Relaxed structures from a DFT study of Os on Rh's site at the 1/2⟨110⟩ edge dislocation in Rh (Fm-3m)

They can include metastable forms and reference structures, such as a clean host or a free molecule. Learned potentials proposed many of the starting structures, and made any amorphous part.

The defect in the dipole's cell (OsRh743), relaxed in PBEsol with the first 506 atoms held:
744
Lattice="41.6992 0 0 0.0692 26.1953 2.3156 0 0 9.2623" pbc="T T T"
Rh 36.153 1.019 0.745
Rh 38.925 1.153 0.724
Rh 0.006 1.285 0.7
Rh 11.214 1.309 0.691
Rh 2.791 1.379 0.671
Rh 5.601 1.407 0.656
Rh 8.422 1.389 0.664
Rh 22.491 7.32 0.716
Rh 25.157 7.276 0.715
Rh 27.825 7.275 0.715
Rh 30.493 7.317 0.715
Rh 19.832 7.403 0.717
Rh 33.156 7.396 0.716
Rh 17.188 7.516 0.725
Rh 35.806 7.503 0.72
Rh 38.43 7.634 0.739
Rh 33.389 0.894 0.767
Rh 14.578 7.658 0.751
Rh 12.017 7.824 0.811
Rh 41.007 7.792 0.788
Rh 1.848 7.905 0.868
Rh 4.384 7.889 0.949
Rh 9.481 7.899 0.9
Rh 6.939 7.875 0.963
Rh 7.033 3.547 1.344
Rh 12.718 3.399 1.441
Rh 1.308 3.503 1.411
Rh 9.903 3.521 1.391
Rh 4.162 3.551 1.354
Rh 29.216 2.93 1.529
Rh 31.953 3.004 1.519
Rh 34.696 3.109 1.502
Rh 37.447 3.234 1.481
Rh 15.493 3.253 1.474
Rh 40.213 3.371 1.452
Rh 21.224 9.548 1.485
Rh 23.859 9.484 1.477
Rh 26.498 9.463 1.474
Rh 29.138 9.481 1.477
Rh 31.776 9.541 1.483
Rh 18.597 9.649 1.496
Rh 34.407 9.638 1.492
Rh 15.987 9.783 1.515
Rh 37.022 9.764 1.509
Rh 13.395 9.936 1.548
Rh 39.62 9.91 1.537
Rh 34.248 16.243 1.51
Rh 36.844 16.389 1.54
Rh 0.509 10.043 1.577
Rh 3.093 10.103 1.615
Rh 5.663 10.103 1.632
Rh 8.229 10.099 1.623
Rh 10.809 10.058 1.59
Rh 39.457 16.518 1.558
Rh 0.388 16.619 1.567
Rh 10.941 16.633 1.568
Rh 3.026 16.684 1.574
Rh 5.665 16.708 1.577
Rh 8.304 16.691 1.575
Rh 5.607 5.671 1.94
Rh 2.731 5.662 2.002
Rh 8.459 5.662 1.965
Rh 11.401 5.601 2.108
Rh 16.992 5.339 2.244
Rh 35.967 5.327 2.25
Rh 14.24 5.472 2.208
Rh 38.702 5.452 2.223
Rh 41.498 5.583 2.156
Rh 30.432 11.698 2.241
Rh 7.062 25.436 2.25
Rh 22.426 5.138 2.272
Rh 25.132 5.09 2.277
Rh 27.836 5.09 2.277
Rh 30.541 5.136 2.273
Rh 19.714 5.225 2.262
Rh 33.25 5.219 2.264
Rh 33.052 11.78 2.257
Rh 35.662 11.901 2.276
Rh 38.263 12.043 2.299
Rh 14.754 12.065 2.305
Rh 12.157 12.201 2.336
Rh 40.862 12.181 2.328
Rh 32.866 18.359 2.256
Rh 35.438 18.519 2.309
Rh 38.056 18.652 2.33
Rh 1.667 18.846 2.336
Rh 40.704 18.763 2.335
Rh 4.334 18.893 2.336
Rh 7.002 18.897 2.336
Rh 9.669 18.858 2.336
Rh 34.92 25 2.33
Rh 37.693 25.135 2.309
Rh 12.598 25.284 2.283
Rh 40.458 25.262 2.287
Rh 1.52 25.368 2.266
Rh 4.286 25.429 2.251
Rh 9.834 25.385 2.261
Rh 1.765 12.274 2.36
Rh 4.365 12.309 2.383
Rh 6.959 12.308 2.386
Rh 9.555 12.281 2.368
Rh 32.139 24.871 2.355
Rh 37.538 1.086 3.05
Rh 12.607 1.247 3.021
Rh 40.314 1.221 3.028
Rh 1.398 1.339 3
Rh 4.191 1.401 2.976
Rh 7.014 1.404 2.972
Rh 9.82 1.358 2.991
Rh 23.824 7.293 3.031
Rh 26.491 7.27 3.03
Rh 29.16 7.291 3.031
Rh 21.16 7.357 3.032
Rh 31.826 7.352 3.031
Rh 34.484 7.447 3.033
Rh 18.507 7.456 3.035
Rh 15.878 7.583 3.05
Rh 37.122 7.566 3.042
Rh 31.704 13.924 3.019
Rh 34.305 14.039 3.05
Rh 32.009 0.839 3.093
Rh 34.77 0.955 3.071
Rh 13.291 7.742 3.093
Rh 39.725 7.71 3.074
Rh 0.58 7.864 3.14
Rh 36.904 14.182 3.078
Rh 13.514 14.338 3.102
Rh 39.507 14.319 3.099
Rh 0.423 14.427 3.116
Rh 10.9 14.44 3.12
Rh 3.044 14.491 3.131
Rh 5.663 14.512 3.139
Rh 8.281 14.496 3.134
Rh 36.52 20.767 3.131
Rh 39.245 20.887 3.111
Rh 0.26 20.987 3.099
Rh 11.084 21.003 3.098
Rh 2.967 21.057 3.092
Rh 5.671 21.086 3.089
Rh 8.376 21.067 3.091
Rh 3.115 7.908 3.229
Rh 10.748 7.88 3.169
Rh 33.753 20.635 3.176
Rh 5.66 7.875 3.282
Rh 8.213 7.888 3.255
Rh 2.727 3.541 3.696
Rh 5.598 3.55 3.658
Rh 8.47 3.543 3.677
Rh 11.318 3.47 3.736
Rh 30.584 2.962 3.841
Rh 33.324 3.054 3.827
Rh 36.07 3.17 3.808
Rh 14.108 3.325 3.774
Rh 38.828 3.302 3.783
Rh 41.604 3.441 3.75
Rh 22.541 9.511 3.796
Rh 25.179 9.468 3.791
Rh 27.818 9.467 3.79
Rh 30.457 9.506 3.795
Rh 19.909 9.594 3.805
Rh 33.093 9.586 3.803
Rh 17.29 9.713 3.82
Rh 35.717 9.698 3.815
Rh 38.323 9.835 3.837
Rh 14.689 9.859 3.846
Rh 32.954 16.171 3.806
Rh 35.545 16.317 3.842
Rh 1.567 23.199 3.843
Rh 9.782 23.215 3.841
Rh 4.304 23.256 3.836
Rh 7.043 23.263 3.835
Rh 12.102 10.006 3.884
Rh 40.914 9.983 3.872
Rh 1.802 10.084 3.913
Rh 4.38 10.106 3.942
Rh 6.945 10.101 3.946
Rh 9.517 10.087 3.924
Rh 38.149 16.457 3.866
Rh 12.256 16.589 3.879
Rh 40.77 16.573 3.879
Rh 1.706 16.656 3.886
Rh 4.346 16.701 3.892
Rh 6.985 16.704 3.892
Rh 9.623 16.667 3.887
Rh 35.018 22.852 3.903
Rh 37.778 22.985 3.877
Rh 40.526 23.104 3.858
Rh 9.921 5.642 4.338
Rh 4.181 5.672 4.271
Rh 7.027 5.668 4.258
Rh 1.252 5.631 4.398
Rh 15.623 5.404 4.545
Rh 12.839 5.542 4.488
Rh 40.089 5.519 4.515
Rh 23.779 5.109 4.591
Rh 26.484 5.084 4.593
Rh 29.188 5.107 4.591
Rh 21.071 5.178 4.583
Rh 31.895 5.173 4.585
Rh 18.355 5.279 4.57
Rh 34.607 5.27 4.573
Rh 37.33 5.388 4.554
Rh 29.122 11.675 4.55
Rh 31.743 11.733 4.564
Rh 34.359 11.836 4.581
Rh 36.964 11.971 4.602
Rh 13.456 12.138 4.636
Rh 39.562 12.115 4.629
Rh 34.145 18.441 4.602
Rh 36.742 18.589 4.638
Rh 39.378 18.711 4.65
Rh 36.308 25.068 4.635
Rh 39.076 25.2 4.614
Rh 0.14 25.319 4.592
Rh 11.216 25.34 4.587
Rh 2.901 25.405 4.573
Rh 5.673 25.44 4.565
Rh 8.449 25.417 4.569
Rh 0.464 12.235 4.659
Rh 10.856 12.248 4.668
Rh 3.066 12.298 4.689
Rh 5.662 12.311 4.703
Rh 8.256 12.3 4.695
Rh 0.334 18.808 4.651
Rh 11.001 18.823 4.651
Rh 3 18.874 4.652
Rh 5.669 18.9 4.652
Rh 8.336 18.883 4.652
Rh 33.53 24.933 4.658
Rh 0.006 1.285 5.331
Rh 11.214 1.309 5.322
Rh 2.791 1.379 5.302
Rh 5.601 1.407 5.287
Rh 8.422 1.389 5.295
Rh 22.491 7.32 5.347
Rh 25.157 7.276 5.346
Rh 27.825 7.275 5.346
Rh 30.493 7.317 5.347
Rh 19.832 7.403 5.348
Rh 33.156 7.396 5.347
Rh 33.389 0.894 5.398
Rh 36.153 1.019 5.376
Rh 38.925 1.153 5.355
Rh 17.188 7.516 5.356
Rh 35.806 7.503 5.351
Rh 38.43 7.634 5.37
Rh 14.578 7.658 5.382
Rh 12.017 7.824 5.443
Rh 41.007 7.792 5.419
Rh 33.005 13.975 5.351
Rh 35.604 14.11 5.38
Rh 38.204 14.253 5.405
Rh 12.208 14.394 5.427
Rh 40.813 14.378 5.423
Rh 1.733 14.465 5.44
Rh 9.59 14.474 5.443
Rh 37.885 20.829 5.435
Rh 40.603 20.94 5.42
Rh 1.614 21.026 5.41
Rh 9.729 21.04 5.409
Rh 4.32 21.077 5.406
Rh 7.023 21.083 5.405
Rh 1.848 7.905 5.5
Rh 9.481 7.899 5.531
Rh 4.354 14.506 5.452
Rh 6.972 14.509 5.454
Rh 35.145 20.702 5.464
Rh 4.384 7.889 5.58
Rh 6.939 7.875 5.594
Rh 1.308 3.503 6.042
Rh 7.033 3.547 5.975
Rh 9.903 3.521 6.022
Rh 4.162 3.551 5.985
Rh 34.696 3.109 6.133
Rh 37.447 3.234 6.112
Rh 15.493 3.252 6.105
Rh 12.718 3.399 6.072
Rh 40.213 3.371 6.083
Rh 21.224 9.548 6.116
Rh 23.859 9.484 6.108
Rh 26.498 9.463 6.105
Rh 29.138 9.481 6.108
Rh 31.776 9.541 6.114
Rh 18.597 9.649 6.127
Rh 34.407 9.638 6.123
Rh 15.987 9.783 6.147
Rh 37.022 9.764 6.14
Rh 34.248 16.243 6.141
Rh 5.673 23.266 6.15
Rh 29.216 2.93 6.161
Rh 31.953 3.004 6.15
Rh 13.395 9.936 6.179
Rh 39.62 9.91 6.169
Rh 0.509 10.043 6.208
Rh 3.093 10.103 6.246
Rh 10.809 10.058 6.221
Rh 36.844 16.389 6.171
Rh 39.457 16.518 6.189
Rh 0.388 16.619 6.198
Rh 10.941 16.633 6.199
Rh 3.026 16.684 6.205
Rh 5.665 16.708 6.208
Rh 8.304 16.691 6.206
Rh 33.633 22.782 6.235
Rh 36.4 22.92 6.205
Rh 39.153 23.047 6.183
Rh 0.198 23.155 6.166
Rh 2.935 23.233 6.154
Rh 8.413 23.245 6.153
Rh 11.152 23.174 6.163
Rh 5.663 10.103 6.263
Rh 8.229 10.099 6.254
Rh 2.731 5.662 6.633
Rh 5.607 5.671 6.571
Rh 8.459 5.662 6.597
Rh 11.401 5.601 6.739
Rh 14.24 5.472 6.839
Rh 41.498 5.583 6.787
Rh 22.426 5.138 6.903
Rh 25.132 5.09 6.908
Rh 27.836 5.09 6.908
Rh 30.541 5.136 6.904
Rh 19.714 5.225 6.893
Rh 33.25 5.219 6.895
Rh 16.992 5.339 6.875
Rh 35.967 5.327 6.881
Rh 38.702 5.452 6.854
Rh 30.432 11.698 6.872
Rh 33.052 11.78 6.888
Rh 35.662 11.901 6.907
Rh 38.263 12.043 6.93
Rh 14.754 12.065 6.936
Rh 32.866 18.359 6.887
Rh 35.438 18.519 6.94
Rh 37.693 25.135 6.94
Rh 12.598 25.284 6.914
Rh 40.458 25.262 6.919
Rh 1.52 25.368 6.897
Rh 4.286 25.429 6.883
Rh 7.062 25.436 6.881
Rh 9.834 25.385 6.892
Rh 12.157 12.201 6.967
Rh 40.862 12.181 6.959
Rh 1.765 12.274 6.991
Rh 4.365 12.309 7.014
Rh 6.959 12.308 7.017
Rh 9.555 12.281 6.999
Rh 38.056 18.652 6.961
Rh 1.667 18.846 6.967
Rh 40.704 18.763 6.967
Rh 4.334 18.893 6.967
Rh 7.002 18.897 6.967
Rh 9.669 18.858 6.967
Rh 32.139 24.871 6.986
Rh 34.92 25 6.961
Rh 1.398 1.339 7.631
Rh 4.191 1.401 7.607
Rh 7.014 1.404 7.603
Rh 9.82 1.358 7.622
Rh 31.704 13.924 7.65
Rh 32.009 0.839 7.724
Rh 34.77 0.955 7.702
Rh 37.538 1.086 7.681
Rh 12.607 1.247 7.652
Rh 40.314 1.221 7.659
Rh 23.824 7.293 7.662
Rh 26.491 7.27 7.661
Rh 29.16 7.291 7.662
Rh 21.16 7.357 7.663
Rh 31.826 7.352 7.662
Rh 34.484 7.447 7.663
Rh 18.507 7.456 7.666
Rh 15.878 7.583 7.681
Rh 37.122 7.566 7.673
Rh 13.291 7.742 7.723
Rh 39.725 7.71 7.705
Rh 34.305 14.039 7.682
Rh 36.904 14.182 7.709
Rh 13.514 14.338 7.733
Rh 39.507 14.319 7.73
Rh 0.423 14.427 7.747
Rh 39.245 20.887 7.742
Rh 0.26 20.987 7.73
Rh 11.084 21.003 7.729
Rh 2.967 21.057 7.723
Rh 5.671 21.086 7.721
Rh 8.376 21.067 7.722
Rh 0.58 7.864 7.771
Rh 10.748 7.88 7.8
Rh 10.9 14.44 7.751
Rh 3.044 14.491 7.762
Rh 5.663 14.512 7.77
Rh 8.281 14.496 7.765
Rh 33.753 20.635 7.808
Rh 36.52 20.767 7.763
Rh 3.115 7.909 7.86
Rh 5.66 7.875 7.913
Rh 8.213 7.888 7.885
Rh 2.727 3.541 8.327
Rh 5.598 3.55 8.288
Rh 8.47 3.543 8.308
Rh 36.07 3.17 8.439
Rh 14.108 3.325 8.405
Rh 38.828 3.302 8.414
Rh 41.604 3.441 8.381
Rh 11.318 3.469 8.366
Rh 22.541 9.511 8.427
Rh 25.179 9.468 8.421
Rh 27.818 9.467 8.421
Rh 30.457 9.506 8.426
Rh 19.909 9.594 8.436
Rh 33.093 9.586 8.434
Rh 35.717 9.698 8.446
Rh 32.954 16.171 8.437
Rh 30.584 2.962 8.472
Rh 33.324 3.054 8.457
Rh 17.29 9.713 8.451
Rh 38.323 9.835 8.468
Rh 14.689 9.859 8.477
Rh 12.102 10.006 8.515
Rh 40.914 9.983 8.503
Rh 1.802 10.084 8.544
Rh 35.545 16.317 8.473
Rh 38.149 16.457 8.497
Rh 12.256 16.589 8.51
Rh 40.77 16.573 8.51
Rh 1.706 16.656 8.517
Rh 4.346 16.701 8.523
Rh 6.985 16.704 8.523
Rh 9.623 16.667 8.518
Rh 35.018 22.852 8.534
Rh 37.778 22.985 8.508
Rh 40.526 23.104 8.489
Rh 1.567 23.199 8.474
Rh 9.782 23.215 8.472
Rh 4.304 23.256 8.467
Rh 7.043 23.263 8.466
Rh 4.38 10.106 8.573
Rh 6.945 10.101 8.577
Rh 9.517 10.087 8.555
Rh 4.181 5.672 8.902
Rh 7.027 5.668 8.889
Rh 1.251 5.631 9.029
Rh 9.921 5.642 8.969
Rh 12.839 5.542 9.119
Rh 40.089 5.519 9.145
Rh 23.779 5.109 9.221
Rh 26.484 5.084 9.224
Rh 29.188 5.107 9.222
Rh 21.071 5.178 9.214
Rh 31.895 5.173 9.216
Rh 18.355 5.279 9.201
Rh 34.607 5.27 9.204
Rh 15.623 5.404 9.176
Rh 37.33 5.388 9.185
Rh 29.122 11.675 9.181
Rh 31.743 11.733 9.195
Rh 34.359 11.836 9.212
Rh 36.964 11.971 9.233
Rh 34.145 18.441 9.233
Rh 39.076 25.2 9.245
Rh 0.14 25.319 9.223
Rh 11.216 25.34 9.218
Rh 2.901 25.405 9.204
Rh 5.673 25.44 9.196
Rh 8.449 25.417 9.2
Rh 13.456 12.138 9.266
Rh 39.562 12.115 9.259
Rh 0.464 12.235 9.29
Rh 10.856 12.248 9.299
Rh 3.066 12.298 9.32
Rh 5.662 12.311 9.334
Rh 8.256 12.3 9.326
Rh 36.742 18.589 9.269
Rh 39.378 18.711 9.28
Rh 0.334 18.808 9.282
Rh 11.001 18.823 9.282
Rh 3 18.874 9.282
Rh 5.669 18.9 9.283
Rh 8.336 18.883 9.282
Rh 33.53 24.933 9.288
Rh 36.308 25.068 9.266
Rh 33.005 13.975 9.982
Rh 35.604 14.11 10.011
Rh 38.204 14.253 10.035
Rh 1.614 21.026 10.041
Rh 9.729 21.04 10.04
Rh 4.32 21.078 10.036
Rh 7.023 21.083 10.036
Rh 12.208 14.394 10.057
Rh 40.813 14.378 10.054
Rh 1.733 14.465 10.071
Rh 4.354 14.506 10.083
Rh 6.972 14.509 10.085
Rh 9.59 14.474 10.074
Rh 35.145 20.702 10.095
Rh 37.885 20.829 10.066
Rh 40.603 20.94 10.051
Rh 36.4 22.92 10.836
Rh 39.153 23.047 10.813
Rh 0.198 23.155 10.796
Rh 2.935 23.233 10.785
Rh 8.413 23.245 10.784
Rh 11.152 23.174 10.794
Rh 5.673 23.266 10.781
Rh 33.633 22.782 10.866
Rh 16.784 1.03 0.745
Rh 14.002 1.174 0.719
Rh 25.09 0.743 0.805
Rh 27.866 0.74 0.804
Rh 22.319 0.796 0.793
Rh 30.631 0.793 0.789
Rh 19.554 0.898 0.77
Rh 23.937 16.075 1.424
Rh 29.076 16.067 1.43
Rh 23.74 2.933 1.531
Rh 26.48 2.907 1.534
Rh 20.999 3.008 1.52
Rh 18.253 3.118 1.5
Rh 21.358 16.124 1.46
Rh 31.66 16.116 1.469
Rh 18.769 16.243 1.5
Rh 16.177 16.401 1.535
Rh 13.567 16.535 1.556
Rh 22.673 18.313 2.138
Rh 25.227 18.291 2.082
Rh 27.786 18.284 2.093
Rh 22.576 11.705 2.238
Rh 25.194 11.665 2.227
Rh 27.812 11.663 2.228
Rh 20.135 18.343 2.232
Rh 30.326 18.261 2.171
Rh 19.958 11.787 2.256
Rh 17.35 11.914 2.277
Rh 17.582 18.524 2.299
Rh 14.972 18.668 2.326
Rh 12.328 18.78 2.334
Rh 18.158 25.004 2.335
Rh 15.373 25.15 2.309
Rh 23.734 24.794 2.394
Rh 26.548 24.769 2.402
Rh 29.358 24.786 2.386
Rh 20.942 24.871 2.366
Rh 15.394 1.102 3.047
Rh 21.311 13.933 3.012
Rh 23.911 13.879 2.984
Rh 26.504 13.862 2.976
Rh 29.101 13.87 2.989
Rh 18.711 14.044 3.046
Rh 26.483 0.739 3.124
Rh 20.935 0.843 3.098
Rh 23.705 0.764 3.116
Rh 29.25 0.758 3.113
Rh 18.167 0.964 3.074
Rh 16.115 14.197 3.077
Rh 16.536 20.778 3.138
Rh 13.802 20.905 3.112
Rh 19.371 20.637 3.209
Rh 30.883 20.53 3.301
Os 22.274 20.548 3.356
Rh 25.081 20.507 3.42
Rh 27.967 20.498 3.413
Rh 25.22 16.077 3.73
Rh 27.788 16.066 3.735
Rh 25.11 2.914 3.849
Rh 27.848 2.91 3.848
Rh 22.37 2.965 3.844
Rh 19.627 3.06 3.827
Rh 16.877 3.18 3.804
Rh 22.647 16.094 3.754
Rh 30.366 16.08 3.763
Rh 20.066 16.174 3.796
Rh 17.476 16.324 3.835
Rh 14.875 16.472 3.863
Rh 20.867 22.696 3.949
Rh 32.241 22.715 3.938
Rh 18.056 22.852 3.909
Rh 15.282 23 3.879
Rh 12.527 23.124 3.856
Rh 23.654 22.63 4.004
Rh 26.538 22.619 4.028
Rh 29.416 22.624 3.993
Rh 23.95 18.289 4.421
Rh 26.506 18.303 4.389
Rh 29.057 18.265 4.441
Rh 23.885 11.68 4.547
Rh 26.503 11.66 4.541
Rh 21.412 18.322 4.496
Rh 31.594 18.293 4.532
Rh 21.267 11.741 4.562
Rh 18.653 11.845 4.581
Rh 16.051 11.987 4.605
Rh 18.867 18.433 4.586
Rh 16.284 18.602 4.631
Rh 13.654 18.728 4.647
Rh 16.765 25.076 4.636
Rh 13.985 25.22 4.611
Rh 22.335 24.832 4.701
Rh 25.149 24.784 4.717
Rh 27.955 24.767 4.71
Rh 30.75 24.821 4.687
Rh 19.542 24.941 4.665
Rh 22.612 13.899 5.311
Rh 25.208 13.868 5.293
Rh 27.801 13.862 5.295
Rh 30.402 13.89 5.318
Rh 20.01 13.981 5.345
Rh 25.091 0.743 5.437
Rh 27.866 0.739 5.436
Rh 22.319 0.799 5.423
Rh 30.631 0.793 5.42
Rh 19.553 0.899 5.402
Rh 16.782 1.03 5.377
Rh 14.002 1.174 5.35
Rh 17.413 14.119 5.378
Rh 14.816 14.271 5.405
Rh 15.167 20.846 5.439
Rh 12.443 20.959 5.42
Rh 32.338 20.574 5.54
Rh 17.926 20.708 5.471
Rh 20.799 20.59 5.573
Rh 23.657 20.523 5.693
Rh 26.536 20.504 5.734
Rh 29.401 20.504 5.693
Rh 26.504 16.073 6.045
Rh 18.253 3.118 6.133
Rh 21.357 16.119 6.091
Rh 23.936 16.081 6.054
Rh 29.075 16.067 6.061
Rh 31.66 16.116 6.1
Rh 18.772 16.246 6.132
Rh 23.741 2.934 6.163
Rh 26.481 2.907 6.166
Rh 20.999 3.008 6.152
Rh 16.178 16.402 6.166
Rh 13.568 16.535 6.187
Rh 19.445 22.781 6.243
Rh 16.668 22.929 6.209
Rh 13.902 23.065 6.182
Rh 25.11 22.628 6.341
Rh 27.975 22.619 6.333
Rh 22.258 22.681 6.32
Rh 30.834 22.655 6.279
Rh 25.225 18.306 6.708
Rh 27.785 18.288 6.722
Rh 22.682 18.274 6.778
Rh 30.326 18.262 6.801
Rh 22.576 11.705 6.869
Rh 25.194 11.665 6.857
Rh 27.812 11.663 6.86
Rh 19.958 11.787 6.887
Rh 17.351 11.913 6.908
Rh 20.147 18.363 6.861
Rh 17.586 18.525 6.929
Rh 15.373 25.15 6.939
Rh 14.974 18.669 6.957
Rh 12.33 18.78 6.965
Rh 23.736 24.796 7.022
Rh 26.546 24.767 7.031
Rh 29.356 24.785 7.015
Rh 20.935 24.875 6.997
Rh 18.155 25.006 6.966
Rh 21.311 13.93 7.644
Rh 23.911 13.877 7.615
Rh 26.504 13.864 7.606
Rh 29.101 13.87 7.62
Rh 20.936 0.842 7.73
Rh 23.703 0.763 7.748
Rh 29.25 0.76 7.745
Rh 18.17 0.961 7.705
Rh 15.394 1.102 7.679
Rh 18.711 14.045 7.677
Rh 16.115 14.197 7.708
Rh 13.803 20.905 7.743
Rh 26.479 0.735 7.753
Rh 19.317 20.637 7.829
Rh 16.54 20.78 7.769
Rh 30.876 20.53 7.935
Rh 22.25 20.536 7.975
Rh 27.955 20.499 8.047
Rh 25.134 20.506 8.055
Rh 16.876 3.182 8.435
Rh 22.649 16.09 8.386
Rh 25.222 16.077 8.362
Rh 27.788 16.068 8.365
Rh 30.366 16.08 8.394
Rh 20.064 16.175 8.426
Rh 25.11 2.914 8.48
Rh 27.849 2.912 8.48
Rh 22.37 2.965 8.474
Rh 19.628 3.059 8.458
Rh 17.476 16.324 8.466
Rh 14.875 16.473 8.494
Rh 18.053 22.855 8.543
Rh 15.282 23 8.51
Rh 12.527 23.124 8.487
Rh 23.685 22.64 8.643
Rh 29.411 22.625 8.625
Rh 20.841 22.707 8.588
Rh 32.24 22.714 8.569
Rh 26.545 22.626 8.662
Rh 26.506 18.302 9.024
Rh 21.414 18.296 9.131
Rh 23.952 18.291 9.053
Rh 29.058 18.266 9.072
Rh 21.267 11.741 9.192
Rh 23.885 11.679 9.178
Rh 26.502 11.661 9.173
Rh 18.653 11.846 9.213
Rh 16.051 11.987 9.236
Rh 31.594 18.293 9.162
Rh 18.871 18.439 9.217
Rh 13.985 25.219 9.242
Rh 16.285 18.601 9.263
Rh 13.655 18.729 9.278
Rh 22.334 24.832 9.322
Rh 25.136 24.776 9.347
Rh 27.958 24.771 9.343
Rh 30.75 24.82 9.317
Rh 19.55 24.934 9.298
Rh 16.762 25.079 9.269
Rh 22.611 13.898 9.943
Rh 25.209 13.866 9.923
Rh 27.802 13.863 9.926
Rh 30.402 13.89 9.949
Rh 20.01 13.98 9.976
Rh 17.412 14.119 10.008
Rh 14.816 14.27 10.036
Rh 17.93 20.708 10.115
Rh 15.168 20.845 10.07
Rh 12.443 20.959 10.05
Rh 20.805 20.574 10.234
Rh 32.339 20.573 10.17
Rh 23.681 20.519 10.35
Rh 29.401 20.505 10.325
Rh 26.541 20.5 10.383
Rh 26.505 16.071 10.676
Rh 16.667 22.929 10.842
Rh 13.903 23.065 10.814
Rh 22.258 22.65 10.945
Rh 30.836 22.655 10.909
Rh 19.439 22.779 10.874
Rh 25.125 22.636 10.969
Rh 27.978 22.622 10.968
